Relaxed point defects in Y3InO6 (R-3)

Each is one defect in a periodic cell, named by the atoms that it adds and removes. Nearby atoms may have rearranged, and its site needn't be the most stable one. Unless it was free, the lattice is the bulk crystal's, which may come from another functional.

One interstitial H atom (HIn6O36Y18, charge -1), loosely relaxed in r2SCAN:
61
Lattice="4.7601 -8.2447 0 -4.7601 -8.2447 0 0 0 -11.0646" pbc="T T T"
O -1.119 -12.564 -10.276
O 1.926 -11.18 -10.274
O -0.801 -9.236 -10.274
O 3.034 -8.022 -9.888
O -3.705 -6.862 -9.879
O 0.674 -1.606 -9.886
Y 0.843 -7.711 -9.662
Y -2.337 -5.118 -9.656
Y 1.501 -3.661 -9.655
In 0.002 -10.992 -9.197
Y -2.569 -8.542 -8.75
Y -0.834 -14.444 -8.747
Y 3.411 -9.992 -8.748
O -1.072 -6.804 -8.74
O 1.67 -5.776 -8.734
O -0.59 -3.914 -8.739
O 0.759 -12.787 -8.131
O -1.932 -10.748 -8.13
O 1.181 -9.439 -8.13
H 4.757 -8.241 -8.047
In 0.003 -5.497 -7.379
O -0.807 -14.624 -6.53
O 3.552 -9.88 -6.53
O -2.738 -8.476 -6.531
O 0.627 -7.043 -5.989
O -1.651 -5.263 -5.994
O 1.03 -4.183 -5.985
Y 0.871 -13.173 -5.948
Y -2.323 -10.655 -5.944
Y 1.457 -9.15 -5.945
In -4.758 -8.244 -5.666
Y -1.445 -7.35 -5.075
Y 2.333 -5.821 -5.074
Y -0.879 -3.316 -5.071
O -1.033 -12.287 -5.018
O 1.644 -11.244 -5.007
O -0.6 -9.448 -5.014
O 2.851 -8.026 -4.473
O -3.614 -6.698 -4.471
O 0.771 -1.762 -4.472
In 0.002 -10.993 -3.642
O -1.139 -7.027 -2.909
O 1.897 -5.719 -2.907
O -0.756 -3.744 -2.905
O 0.638 -12.528 -2.268
O -1.648 -10.776 -2.275
O 1.012 -9.675 -2.264
Y 2.4 -7.91 -2.301
Y -3.288 -6.368 -2.3
Y 0.891 -2.211 -2.303
In 0.001 -5.496 -1.821
O -0.626 -14.949 -1.471
O 3.741 -9.556 -1.475
O -3.11 -8.472 -1.464
Y -1.451 -12.871 -1.377
Y 2.356 -11.309 -1.376
Y -0.899 -8.795 -1.373
O 0.729 -7.26 -0.764
O -1.891 -5.243 -0.761
O 1.167 -3.985 -0.76
In 0.001 0 -0.086

One interstitial H atom (HIn6O36Y18, atomic moments summing to 0.7 μB), loosely relaxed in r2SCAN:
61
Lattice="4.7601 -8.2447 0 -4.7601 -8.2447 0 0 0 -11.0646" pbc="T T T"
O -1.141 -12.458 -10.359
O 1.917 -11.193 -10.286
O -0.78 -9.22 -10.294
O 3.11 -7.995 -9.695
Y 0.878 -7.693 -9.665
O -3.725 -6.918 -9.703
Y -2.326 -5.153 -9.651
Y 1.445 -3.597 -9.677
O 0.62 -1.522 -9.664
In 0.013 -10.957 -9.22
Y -0.891 -14.19 -8.999
O 1.63 -5.702 -8.865
Y 3.296 -10.102 -8.76
Y -2.409 -8.57 -8.768
O -1.021 -6.804 -8.771
O -0.616 -3.944 -8.778
O 0.764 -12.743 -8.173
O -1.897 -10.795 -8.158
O 1.141 -9.427 -8.131
In 0.027 -5.499 -7.407
O -1.05 -14.371 -6.775
H 3.752 -7.127 -6.81
O 3.532 -9.99 -6.585
O -2.706 -8.522 -6.593
Y 0.88 -13.177 -5.981
Y -2.294 -10.7 -5.981
O 0.63 -7.045 -6.011
O -1.659 -5.289 -6.04
O 1.018 -4.198 -5.999
Y 1.472 -9.158 -5.944
In 0.063 -0.153 -5.484
Y -1.442 -7.366 -5.102
Y -0.893 -3.378 -5.076
O -1.031 -12.335 -5.015
O 1.632 -11.279 -5.031
O -0.598 -9.47 -5.038
Y 2.253 -5.801 -5.004
O -3.615 -6.675 -4.478
O 2.801 -7.996 -4.433
O 0.806 -1.856 -4.445
In 0 -11.001 -3.657
O -1.155 -7.039 -2.915
O 1.871 -5.706 -2.863
O -0.788 -3.75 -2.892
O 0.619 -12.539 -2.279
O -1.661 -10.755 -2.296
O 1.016 -9.682 -2.273
Y 2.398 -7.913 -2.252
Y -3.308 -6.377 -2.289
Y 0.87 -2.215 -2.273
In -0.03 -5.5 -1.805
O -0.64 -14.932 -1.353
Y -1.475 -12.839 -1.43
Y 2.334 -11.325 -1.389
O 3.731 -9.557 -1.388
Y -0.897 -8.794 -1.398
O -3.126 -8.477 -1.395
O 0.746 -7.263 -0.761
O -1.929 -5.28 -0.756
O 1.124 -3.94 -0.764
In 0.006 -0.012 -0.001

One interstitial H atom (HIn16O96Y48, charge +1), relaxed in r2SCAN:
161
Lattice="9.5201 5.4965 7.3764 -9.5201 5.4965 7.3764 0 -10.9929 7.3764" pbc="T T T"
H -1.487 0.938 4.001
O -0.889 1.639 4.317
O -1.136 -1.483 4.482
O 1.892 -0.215 4.479
O 1.031 -4.182 5.078
Y 2.438 -2.428 5.095
Y -3.318 -0.907 5.12
O -4.097 1.206 5.066
O 3.121 2.985 5.064
Y 0.932 3.331 5.071
In 0.055 -0.07 5.659
O -1.003 4.128 5.947
Y -0.877 -3.317 5.981
O -3.1 -2.982 6.007
O 4.14 -1.2 5.996
Y 3.323 0.89 5.966
Y -2.475 2.453 6.06
O 0.796 -1.806 6.644
O -1.879 0.263 6.612
O 1.104 1.575 6.566
In 0.003 5.478 7.367
O -1.134 -6.977 8.074
O -0.757 -3.726 8.146
O -5.889 1.218 8.143
O 3.602 1.22 8.127
O 4.011 4.517 8.146
O 1.919 -5.723 8.157
O -2.862 2.543 8.177
O 6.68 2.546 8.152
O -5.527 4.515 8.155
O 1.057 -9.672 8.71
O -3.726 -1.426 8.745
O -1.642 5.715 8.742
Y 2.462 -7.91 8.772
Y -3.31 -6.36 8.753
O -4.135 -4.286 8.764
O 3.121 -2.52 8.773
Y 0.894 -2.205 8.817
O 5.793 -1.428 8.756
Y -2.339 0.338 8.805
Y 7.185 0.339 8.783
Y -8.047 1.867 8.775
Y 1.465 1.87 8.776
O -8.889 3.956 8.774
O 0.632 3.952 8.752
O 7.893 5.738 8.78
Y -3.869 6.042 8.779
Y 5.651 6.049 8.782
In 0.014 -5.473 9.216
In -4.765 2.757 9.25
In 4.765 2.756 9.218
Y -0.852 -8.707 9.427
O -3.075 -8.46 9.662
O 4.156 -6.701 9.685
Y 3.323 -4.612 9.67
Y -2.416 -3.077 9.657
O -1.022 -1.309 9.685
Y -5.637 -0.548 9.663
Y 3.883 -0.544 9.652
O -7.86 -0.222 9.671
O 1.652 -0.223 9.67
O -0.617 1.552 9.68
O 8.905 1.557 9.689
Y -1.452 3.643 9.684
Y 8.068 3.635 9.675
Y -7.176 5.165 9.674
Y 2.354 5.167 9.663
O -5.776 6.928 9.702
O 3.756 6.934 9.686
O 0.736 -7.293 10.282
O -1.899 -5.286 10.281
O 1.158 -3.963 10.308
O -3.99 0.986 10.305
O 5.52 0.997 10.287
O -6.667 2.976 10.307
O 2.851 2.968 10.289
O -3.607 4.298 10.312
O 5.92 4.3 10.32
In -4.738 -8.236 11.057
In -9.499 0.009 11.055
In 0.01 0.005 11.066
In -4.732 8.247 11.066
O -5.901 -4.292 11.84
O 3.625 -4.296 11.839
O -2.841 -2.981 11.826
O 6.672 -2.973 11.817
O -5.516 -0.985 11.833
O 3.999 -0.982 11.822
O -1.133 3.956 11.842
O 1.918 5.282 11.83
O -0.755 7.254 11.826
O 0.635 -1.554 12.439
O -8.887 -1.542 12.437
O -1.641 0.226 12.448
O 7.871 0.248 12.423
O 1.033 1.312 12.447
O 3.13 8.474 12.441
O -3.733 -6.931 12.467
O 5.798 -6.928 12.453
Y -2.336 -5.163 12.453
Y 7.189 -5.158 12.465
Y -8.054 -3.632 12.475
Y 1.475 -3.635 12.476
Y -3.87 0.547 12.477
Y 5.636 0.56 12.456
Y 2.416 3.086 12.465
Y -3.284 4.613 12.482
O -4.129 6.705 12.459
Y 0.894 8.788 12.451
In -4.749 -2.751 12.905
In 4.767 -2.745 12.901
In 0.011 5.499 12.915
Y 3.906 -6.043 13.35
O 1.655 -5.758 13.347
Y -1.453 -1.87 13.345
Y 8.051 -1.848 13.289
Y -7.168 -0.34 13.35
Y 2.351 -0.334 13.349
Y 3.302 6.391 13.348
Y -5.643 -6.044 13.357
O -7.869 -5.735 13.353
O -0.615 -3.979 13.361
O 8.892 -3.938 13.413
O -5.779 1.432 13.377
O 3.74 1.441 13.364
Y -0.874 2.195 13.355
O -3.103 2.517 13.373
O 4.133 4.297 13.378
Y -2.402 7.91 13.355
O -1.014 9.678 13.36
O -3.986 -4.516 13.984
O 5.538 -4.505 13.989
O -6.654 -2.525 13.988
O 2.862 -2.531 13.982
O -3.602 -1.214 13.983
O 5.907 -1.195 13.964
O 0.774 3.734 13.987
O -1.896 5.726 13.994
O 1.159 7.045 13.983
In 0.018 10.958 14.743
In 4.751 2.744 14.759
In -4.752 2.75 14.757
O -1.129 -1.55 15.513
O 1.921 -0.221 15.52
O -0.751 1.76 15.52
O 1.042 -4.191 16.113
O -4.124 1.2 16.13
O 3.115 2.979 16.148
Y 2.43 -2.412 16.153
Y -3.276 -0.887 16.153
Y 0.888 3.3 16.158
In 0.011 -0.004 16.594
Y -0.867 -3.307 17.028
Y 3.296 0.887 17.047
Y -2.406 2.411 17.023
O -3.096 -2.986 17.053
O 4.153 -1.201 17.054
O -1.018 4.187 17.062
O 0.777 -1.774 17.662
O -1.894 0.218 17.673
O 1.147 1.539 17.682

One interstitial Mg atom (In6MgO36Y18, charge +2), loosely relaxed in r2SCAN:
61
Lattice="4.7601 -8.2447 0 -4.7601 -8.2447 0 0 0 -11.0646" pbc="T T T"
In -4.754 -8.244 -10.962
O -1.19 -12.45 -10.35
O 1.866 -11.299 -10.35
O -0.659 -9.232 -10.349
Y 0.957 -7.656 -9.666
Y -2.345 -5.245 -9.661
Y 1.398 -3.589 -9.663
O 3.216 -7.995 -9.402
O -3.769 -7.027 -9.389
O 0.565 -1.463 -9.397
In 0.006 -10.995 -9.274
Y -0.943 -14.051 -8.828
Y 3.128 -10.28 -8.832
Y -2.169 -8.645 -8.834
O -0.947 -6.831 -8.78
O 1.638 -5.651 -8.771
O -0.677 -4.003 -8.772
O 0.782 -12.711 -8.163
O -1.872 -10.806 -8.162
O 1.104 -9.462 -8.161
Mg -4.751 -8.242 -7.853
In 0.005 -5.496 -7.364
O -0.665 -14.876 -6.716
O 3.703 -9.627 -6.72
O -3.023 -8.475 -6.717
Y 0.907 -13.198 -5.999
Y -2.357 -10.673 -5.997
Y 1.466 -9.108 -5.997
O 0.635 -7.035 -5.991
O -1.644 -5.275 -5.998
O 1.02 -4.182 -5.986
In -4.756 -8.245 -5.209
O -1.007 -12.334 -5.137
O 1.676 -11.199 -5.126
O -0.65 -9.446 -5.135
Y -1.449 -7.354 -5.075
Y 2.341 -5.825 -5.078
Y -0.874 -3.311 -5.071
O 2.833 -8.011 -4.414
O -3.589 -6.689 -4.412
O 0.77 -1.786 -4.414
In 0.006 -10.993 -3.735
O -1.136 -7.048 -2.92
O 1.921 -5.71 -2.92
O -0.768 -3.733 -2.918
O -1.654 -10.744 -2.354
O 0.62 -12.552 -2.348
O 1.047 -9.681 -2.345
Y 2.426 -7.907 -2.229
Y -3.29 -6.387 -2.229
Y 0.88 -2.194 -2.232
In 0.006 -5.497 -1.842
Y -1.465 -12.828 -1.442
Y 2.33 -11.348 -1.442
Y -0.848 -8.803 -1.438
O -0.614 -14.935 -1.259
O 3.731 -9.559 -1.263
O -3.095 -8.485 -1.253
O 0.813 -7.245 -0.756
O -1.913 -5.317 -0.755
O 1.119 -3.923 -0.755

One interstitial Mg atom (In6MgO36Y18), loosely relaxed in r2SCAN:
61
Lattice="4.7601 -8.2447 0 -4.7601 -8.2447 0 0 0 -11.0646" pbc="T T T"
In -4.756 -8.243 -11.02
O -1.173 -12.475 -10.375
O 1.872 -11.268 -10.373
O -0.692 -9.239 -10.373
Y 0.916 -7.679 -9.71
Y -2.351 -5.199 -9.704
Y 1.433 -3.611 -9.706
O 3.139 -8.007 -9.598
O -3.749 -6.965 -9.567
O 0.606 -1.517 -9.579
In 0.003 -10.995 -9.3
Y -0.913 -14.176 -8.895
Y 3.215 -10.189 -8.898
Y -2.295 -8.612 -8.9
O -0.989 -6.816 -8.867
O 1.642 -5.691 -8.854
O -0.651 -3.977 -8.86
O 0.767 -12.727 -8.224
O -1.884 -10.789 -8.225
O 1.122 -9.461 -8.224
In 0 -5.495 -7.468
Mg -4.747 -8.243 -6.96
O -0.764 -14.74 -6.735
O 3.628 -9.778 -6.737
O -2.849 -8.463 -6.737
O 0.592 -7.046 -6.125
O -1.639 -5.232 -6.128
O 1.047 -4.21 -6.117
Y 0.888 -13.158 -6.041
Y -2.315 -10.679 -6.039
Y 1.437 -9.141 -6.039
Y -1.465 -7.33 -5.174
Y 2.323 -5.851 -5.174
Y -0.85 -3.309 -5.17
O -1.017 -12.324 -5.123
O 1.667 -11.211 -5.116
O -0.639 -9.445 -5.119
O 2.562 -8.008 -4.498
O -3.459 -6.466 -4.507
O 0.896 -2.015 -4.506
In 4.758 -8.246 -4.049
In 0.004 -10.991 -3.734
O -1.138 -7.055 -2.966
O 1.923 -5.701 -2.965
O -0.781 -3.732 -2.966
O 0.613 -12.543 -2.335
O -1.647 -10.745 -2.337
O 1.039 -9.689 -2.326
Y -3.281 -6.371 -2.254
Y 0.885 -2.216 -2.255
Y 2.399 -7.902 -2.248
In 0.001 -5.496 -1.911
Y -1.466 -12.842 -1.46
Y 2.338 -11.339 -1.459
Y -0.865 -8.797 -1.456
O -0.638 -14.896 -1.245
O 3.708 -9.598 -1.247
O -3.055 -8.484 -1.236
O 0.778 -7.237 -0.802
O -1.898 -5.298 -0.801
O 1.121 -3.951 -0.8

One interstitial Mg atom (In6MgO36Y18, charge -2), loosely relaxed in r2SCAN:
61
Lattice="4.7601 -8.2447 0 -4.7601 -8.2447 0 0 0 -11.0646" pbc="T T T"
In 0.003 -0.003 -10.832
O -1.195 -12.423 -10.339
O 1.842 -11.307 -10.342
O -0.64 -9.243 -10.34
Y -2.357 -5.242 -9.752
Y 1.401 -3.582 -9.752
Y 0.961 -7.667 -9.748
In 0.002 -10.994 -9.276
O 3.181 -8.002 -9.338
O -3.754 -7.003 -9.32
O 0.574 -1.492 -9.328
Y -0.938 -14.106 -8.875
Y 3.162 -10.252 -8.864
Y -2.22 -8.629 -8.869
O -0.948 -6.823 -8.914
O 1.628 -5.651 -8.898
O -0.675 -4.013 -8.906
O 0.773 -12.721 -8.233
O -1.881 -10.798 -8.226
O 1.109 -9.464 -8.224
In 0.002 -5.497 -7.475
Mg -4.756 -8.244 -7.36
O -0.768 -14.762 -6.741
O 3.649 -9.773 -6.74
O -2.876 -8.442 -6.739
O 0.594 -7.055 -6.156
O -1.646 -5.23 -6.165
Y 0.885 -13.172 -6.059
Y -2.334 -10.662 -6.055
Y 1.45 -9.137 -6.053
O 1.051 -4.204 -6.144
O -1.021 -12.299 -5.211
O 1.645 -11.223 -5.196
O -0.622 -9.454 -5.2
Y -1.492 -7.338 -5.154
Y 2.348 -5.868 -5.159
Y -0.851 -3.281 -5.159
O 2.581 -8.067 -4.518
O -3.506 -6.439 -4.523
O 0.923 -1.973 -4.523
In 0.003 -16.48 -4.209
In 0 -10.992 -3.773
O -1.526 -7.492 -2.995
O 2.517 -5.81 -3.005
O -0.961 -3.207 -2.995
O 0.598 -12.545 -2.369
O -1.648 -10.727 -2.378
O 1.054 -9.695 -2.37
In -0.002 -5.499 -2.433
Y 2.51 -7.915 -2.211
Y -3.355 -6.455 -2.213
Y 0.848 -2.111 -2.213
Y -1.452 -12.801 -1.447
Y 2.299 -11.349 -1.448
Y -0.84 -8.827 -1.446
O -0.594 -14.861 -0.953
O 3.658 -9.568 -0.99
O -3.049 -8.545 -0.958
O 0.853 -7.317 -0.83
O -1.993 -5.322 -0.837
O 1.151 -3.853 -0.835

One interstitial Mg atom (In6MgO36Y18, charge -4), relaxed in r2SCAN:
61
Lattice="4.7601 -8.2447 0 -4.7601 -8.2447 0 0 0 -11.0646" pbc="T T T"
In -4.752 -8.242 -11.015
O -1.2 -12.462 -10.282
O 1.881 -11.288 -10.287
O -0.676 -9.221 -10.294
Y 0.91 -7.63 -9.758
Y -2.305 -5.227 -9.755
Y 1.382 -3.653 -9.764
O 3.153 -7.925 -9.697
O 0.519 -1.559 -9.693
O -3.689 -7.039 -9.62
Y -0.877 -14.199 -8.945
Y 3.211 -10.142 -8.935
Y -2.335 -8.663 -8.94
O -0.983 -6.828 -8.837
O 1.635 -5.687 -8.828
O -0.666 -3.994 -8.829
In -0.003 -10.993 -8.72
O 0.974 -13.147 -8.221
O -2.407 -10.784 -8.203
O 1.401 -9.043 -8.208
In 0.002 -5.499 -7.425
Mg -4.746 -8.235 -6.897
O -0.829 -14.757 -6.752
O 3.685 -9.818 -6.745
O -2.837 -8.402 -6.747
Y 0.889 -13.137 -6.088
Y -2.31 -10.685 -6.082
Y 1.422 -9.147 -6.084
O 0.572 -7.044 -6.052
O -1.628 -5.214 -6.065
O 1.054 -4.232 -6.037
O -1.019 -12.316 -5.162
O -0.635 -9.444 -5.151
Y -1.501 -7.34 -5.153
O 1.663 -11.213 -5.15
Y 2.352 -5.877 -5.145
Y -0.845 -3.274 -5.149
O -3.569 -6.476 -4.563
O 2.629 -8.103 -4.538
O 0.931 -1.916 -4.541
In 0 -16.484 -3.996
In 0.004 -10.987 -3.767
O -1.5 -7.479 -3.004
O 2.511 -5.792 -3
O -0.968 -3.229 -2.993
In 0.007 -5.495 -2.464
O 0.625 -12.522 -2.368
O -1.639 -10.75 -2.369
O 1.032 -9.684 -2.357
Y 2.446 -7.893 -2.217
Y -3.302 -6.401 -2.231
Y 0.865 -2.176 -2.221
Y -1.422 -12.799 -1.407
Y 2.293 -11.325 -1.406
Y -0.854 -8.84 -1.415
O -0.545 -14.827 -1.1
O 3.629 -9.549 -1.148
O -3.044 -8.573 -1.114
O 0.788 -7.277 -0.891
O -1.938 -5.29 -0.888
O 1.155 -3.928 -0.901

One interstitial Mg atom (In6MgO36Y18, charge -3, atomic moments summing to 0.6 μB), loosely relaxed in r2SCAN:
61
Lattice="4.7601 -8.2447 0 -4.7601 -8.2447 0 0 0 -11.0646" pbc="T T T"
In 0.003 -0.005 -10.891
O -1.179 -12.436 -10.333
O 1.847 -11.286 -10.335
O -0.661 -9.249 -10.332
Y 0.932 -7.673 -9.761
Y -2.349 -5.214 -9.764
Y 1.419 -3.603 -9.766
O 3.135 -8.005 -9.48
O -3.733 -6.965 -9.457
O 0.597 -1.531 -9.465
In 0.001 -10.993 -9.258
Y -0.917 -14.165 -8.905
Y 3.202 -10.204 -8.889
Y -2.282 -8.617 -8.894
O -0.97 -6.815 -8.934
O 1.632 -5.674 -8.92
O -0.657 -3.996 -8.926
O 0.777 -12.73 -8.237
O -1.892 -10.796 -8.229
O 1.117 -9.456 -8.228
In 0.003 -5.497 -7.504
Mg -4.755 -8.24 -6.869
O -0.814 -14.689 -6.774
O 3.613 -9.844 -6.765
O -2.792 -8.437 -6.766
O 0.585 -7.058 -6.191
O -1.643 -5.219 -6.199
O 1.059 -4.213 -6.175
Y 0.884 -13.153 -6.049
Y -2.316 -10.671 -6.045
Y 1.432 -9.148 -6.043
O -1.02 -12.298 -5.187
O 1.644 -11.223 -5.173
O -0.622 -9.457 -5.176
Y -1.48 -7.308 -5.141
Y 2.319 -5.876 -5.148
Y -0.832 -3.305 -5.149
O 0.988 -2.101 -4.455
O 2.422 -8.062 -4.442
O -3.418 -6.309 -4.449
In 0.003 -16.477 -4.203
In 0.002 -10.993 -3.75
O -1.5 -7.496 -2.99
O 2.505 -5.785 -3.001
O -0.974 -3.234 -2.991
In -0.001 -5.503 -2.441
O 0.599 -12.531 -2.334
O -1.636 -10.734 -2.346
O 1.043 -9.704 -2.332
Y 2.486 -7.908 -2.214
Y -3.335 -6.439 -2.214
Y 0.853 -2.134 -2.218
Y -1.445 -12.806 -1.44
Y 2.303 -11.343 -1.44
Y -0.848 -8.832 -1.439
O -0.594 -14.854 -0.99
O 3.656 -9.573 -1.032
O -3.045 -8.549 -0.997
O 0.814 -7.295 -0.842
O -1.957 -5.302 -0.846
O 1.151 -3.896 -0.848

One interstitial Mg atom (In6MgO36Y18, charge -1, atomic moments summing to 0.6 μB), loosely relaxed in r2SCAN:
61
Lattice="4.7601 -8.2447 0 -4.7601 -8.2447 0 0 0 -11.0646" pbc="T T T"
In -4.758 -8.244 -11.017
O -1.175 -12.462 -10.377
O 1.863 -11.277 -10.376
O -0.683 -9.239 -10.373
Y 0.917 -7.682 -9.719
Y -2.354 -5.198 -9.716
Y 1.436 -3.607 -9.718
O 3.133 -8.008 -9.605
O -3.744 -6.956 -9.584
O 0.608 -1.522 -9.589
In 0.002 -10.993 -9.298
Y -0.909 -14.183 -8.913
Y 3.217 -10.184 -8.916
Y -2.305 -8.61 -8.914
O -0.99 -6.813 -8.895
O 1.641 -5.692 -8.885
O -0.647 -3.978 -8.892
O 0.773 -12.723 -8.23
O -1.885 -10.795 -8.229
O 1.116 -9.457 -8.229
In 0.001 -5.494 -7.496
O -0.795 -14.688 -6.777
O 3.597 -9.835 -6.778
O -2.796 -8.46 -6.774
Mg -4.755 -8.245 -6.8
O 0.579 -7.045 -6.156
O -1.629 -5.221 -6.156
O 1.053 -4.224 -6.144
Y 0.887 -13.154 -6.038
Y -2.312 -10.681 -6.035
Y 1.432 -9.146 -6.035
Y -1.473 -7.319 -5.175
Y 2.319 -5.866 -5.176
Y -0.835 -3.305 -5.172
O -1.014 -12.325 -5.115
O 1.665 -11.21 -5.107
O -0.641 -9.449 -5.112
O 2.421 -8.006 -4.443
O -3.384 -6.347 -4.449
O 0.961 -2.134 -4.449
In -4.757 -8.244 -4.169
In 0.003 -10.993 -3.72
O -1.126 -7.07 -2.961
O 1.928 -5.685 -2.963
O -0.797 -3.736 -2.963
O 0.598 -12.542 -2.31
O -1.638 -10.731 -2.315
O 1.046 -9.702 -2.304
Y 2.435 -7.915 -2.254
Y -3.308 -6.396 -2.257
Y 0.878 -2.178 -2.259
In 0.003 -5.496 -1.916
Y -1.478 -12.835 -1.46
Y 2.339 -11.353 -1.459
Y -0.853 -8.79 -1.453
O -0.653 -14.879 -1.196
O 3.701 -9.618 -1.203
O -3.032 -8.481 -1.184
O 0.79 -7.234 -0.803
O -1.897 -5.305 -0.803
O 1.115 -3.946 -0.803

One interstitial Mg atom (In6MgO36Y18, charge +1, atomic moments summing to 0.7 μB), loosely relaxed in r2SCAN:
61
Lattice="4.7601 -8.2447 0 -4.7601 -8.2447 0 0 0 -11.0646" pbc="T T T"
In -4.754 -8.243 -10.923
O -1.191 -12.459 -10.354
O 1.873 -11.295 -10.353
O -0.665 -9.227 -10.353
Y 0.963 -7.665 -9.688
Y -2.353 -5.243 -9.683
Y 1.403 -3.582 -9.685
O 3.214 -8 -9.365
O 0.57 -1.462 -9.357
In 0.006 -10.994 -9.3
O -3.77 -7.024 -9.35
Y -0.94 -14.069 -8.814
Y 3.142 -10.269 -8.819
Y -2.183 -8.638 -8.819
O -0.949 -6.829 -8.836
O 1.639 -5.655 -8.825
O -0.674 -4.001 -8.829
O 0.781 -12.706 -8.191
O -1.867 -10.807 -8.19
O 1.1 -9.464 -8.189
Mg -4.747 -8.244 -7.68
In 0.004 -5.496 -7.425
O -0.69 -14.848 -6.673
O 3.689 -9.667 -6.678
O -2.98 -8.468 -6.676
O 0.604 -7.037 -6.075
O -1.633 -5.246 -6.08
O 1.036 -4.207 -6.068
Y 0.907 -13.171 -6.013
Y -2.336 -10.686 -6.01
Y 1.442 -9.12 -6.01
O -1.009 -12.334 -5.124
O 1.675 -11.2 -5.115
O -0.649 -9.446 -5.12
Y -1.449 -7.333 -5.113
Y 2.322 -5.835 -5.114
Y -0.858 -3.32 -5.11
In -4.756 -8.245 -4.863
O 2.614 -8.005 -4.458
O -3.474 -6.501 -4.458
O 0.873 -1.979 -4.459
In 0.005 -10.993 -3.723
O -1.135 -7.061 -2.928
O 1.929 -5.701 -2.928
O -0.781 -3.73 -2.928
O 0.608 -12.553 -2.323
O -1.65 -10.733 -2.329
O 1.056 -9.69 -2.322
Y 2.464 -7.917 -2.255
Y -3.319 -6.415 -2.257
Y 0.87 -2.157 -2.259
In 0.005 -5.497 -1.867
Y -1.473 -12.828 -1.444
Y 2.335 -11.355 -1.444
Y -0.844 -8.796 -1.441
O -0.624 -14.921 -1.198
O 3.726 -9.574 -1.202
O -3.079 -8.483 -1.19
O 0.833 -7.245 -0.778
O -1.924 -5.335 -0.777
O 1.107 -3.907 -0.777

One interstitial Al atom (AlIn6O36Y18, charge +3), loosely relaxed in r2SCAN:
61
Lattice="4.7601 -8.2447 0 -4.7601 -8.2447 0 0 0 -11.0646" pbc="T T T"
In -4.757 -8.243 -10.954
O -1.209 -12.426 -10.375
O 1.85 -11.323 -10.374
O -0.634 -9.23 -10.374
Y 0.97 -7.648 -9.675
Y -2.348 -5.261 -9.667
Y 1.378 -3.579 -9.672
In 0.002 -10.994 -9.303
O 3.273 -7.991 -9.3
O -3.799 -7.081 -9.283
O 0.53 -1.412 -9.295
Y -0.953 -14.009 -8.855
Y 3.094 -10.305 -8.862
Y -2.134 -8.659 -8.86
O -0.935 -6.839 -8.794
O 1.633 -5.634 -8.785
O -0.695 -4.011 -8.785
O 0.786 -12.705 -8.188
O -1.875 -10.816 -8.187
O 1.094 -9.457 -8.187
Al -4.753 -8.24 -7.881
In 0.001 -5.497 -7.375
O -0.565 -14.986 -6.85
O 3.743 -9.479 -6.856
O -3.173 -8.51 -6.85
Y 0.923 -13.203 -6.035
Y -2.375 -10.689 -6.032
Y 1.456 -9.088 -6.032
O 0.638 -7.025 -5.994
O -1.642 -5.285 -6.001
O 1.006 -4.185 -5.989
O -1.002 -12.356 -5.196
O 1.688 -11.182 -5.184
O -0.677 -9.442 -5.194
In -4.759 -8.245 -5.212
Y -1.427 -7.339 -5.053
Y 2.313 -5.812 -5.052
Y -0.876 -3.342 -5.046
O 2.836 -7.993 -4.443
O -3.578 -6.703 -4.441
O 0.746 -1.793 -4.444
In 0.002 -10.992 -3.779
O -1.134 -7.045 -2.92
O 1.912 -5.707 -2.919
O -0.772 -3.741 -2.917
O 0.614 -12.558 -2.393
O -1.661 -10.738 -2.398
O 1.051 -9.68 -2.389
Y 2.429 -7.91 -2.238
Y -3.3 -6.392 -2.24
Y 0.876 -2.188 -2.243
In 0.002 -5.497 -1.822
Y -1.467 -12.814 -1.459
Y 2.314 -11.354 -1.458
Y -0.839 -8.811 -1.455
O -0.614 -14.927 -1.227
O 3.72 -9.559 -1.23
O -3.095 -8.492 -1.22
O 0.83 -7.25 -0.763
O -1.931 -5.334 -0.762
O 1.108 -3.903 -0.762

One interstitial Al atom (AlIn6O36Y18, charge +1), loosely relaxed in r2SCAN:
61
Lattice="4.7601 -8.2447 0 -4.7601 -8.2447 0 0 0 -11.0646" pbc="T T T"
In -4.739 -8.25 -11.007
O 1.673 -11.315 -10.443
O -1.161 -12.576 -10.327
O -0.837 -9.193 -10.293
O 3.033 -7.929 -9.77
Y 1.505 -3.681 -9.772
Y 0.793 -7.564 -9.732
Y -2.408 -5.156 -9.695
O -3.756 -6.938 -9.641
O 0.482 -1.554 -9.286
In -0.139 -10.991 -9.231
Y 2.873 -10.044 -9.191
Y -0.892 -14.275 -8.762
O -1.034 -6.663 -8.833
O 1.63 -5.658 -8.789
O -0.611 -3.776 -8.786
Y -2.36 -8.513 -8.712
O 0.974 -9.338 -8.253
O 0.758 -12.695 -8.155
O -2.009 -10.771 -8.152
Al 0.161 -2.348 -7.576
In -0.009 -5.445 -7.402
O 3.267 -10.244 -6.999
O -0.682 -14.652 -6.634
O -2.136 -8.306 -6.608
O 0.813 -3.641 -6.489
Y 0.961 -13.161 -5.984
Y 1.483 -9.156 -6.042
O 0.805 -6.89 -6.022
Y -2.181 -10.495 -5.875
O -1.53 -5.174 -5.923
In -4.474 -8.312 -5.845
O -1.016 -12.292 -5.098
Y 2.558 -5.979 -5.066
O 1.677 -11.214 -5.008
Y -1.245 -7.234 -5.006
Y -0.899 -3.23 -4.978
O -0.439 -9.379 -4.913
O 2.946 -8.151 -4.543
O -3.519 -6.739 -4.536
O 0.925 -1.895 -4.341
In 0.032 -11.028 -3.651
O 1.946 -5.824 -2.947
O -0.733 -3.804 -2.888
O -1.141 -7.1 -2.825
O 0.639 -12.654 -2.371
O -1.608 -10.837 -2.251
O 1.074 -9.756 -2.254
Y 2.463 -8.023 -2.305
Y -3.291 -6.491 -2.325
Y 0.925 -2.253 -2.227
In 0.022 -5.569 -1.843
Y 2.342 -11.439 -1.472
O -0.598 -15.046 -1.414
Y -1.423 -12.955 -1.443
Y -0.856 -8.865 -1.396
O -3.102 -8.558 -1.281
O 3.745 -9.678 -1.181
O 0.811 -7.316 -0.82
O -1.908 -5.336 -0.765
O 1.177 -4.046 -0.799
